Relaxed crystal structures

Li2BaCl4 (I422), relaxed in r2SCAN:
{"group": "I422", "cell": {"a": 7.523, "c": 6.21}, "sites": [["Ba", "2a", 0, 0, 0], ["Li", "4c", 0, 0.5, 0], ["Cl", "8j", 0.1664, 0.6664, 0.25]]}
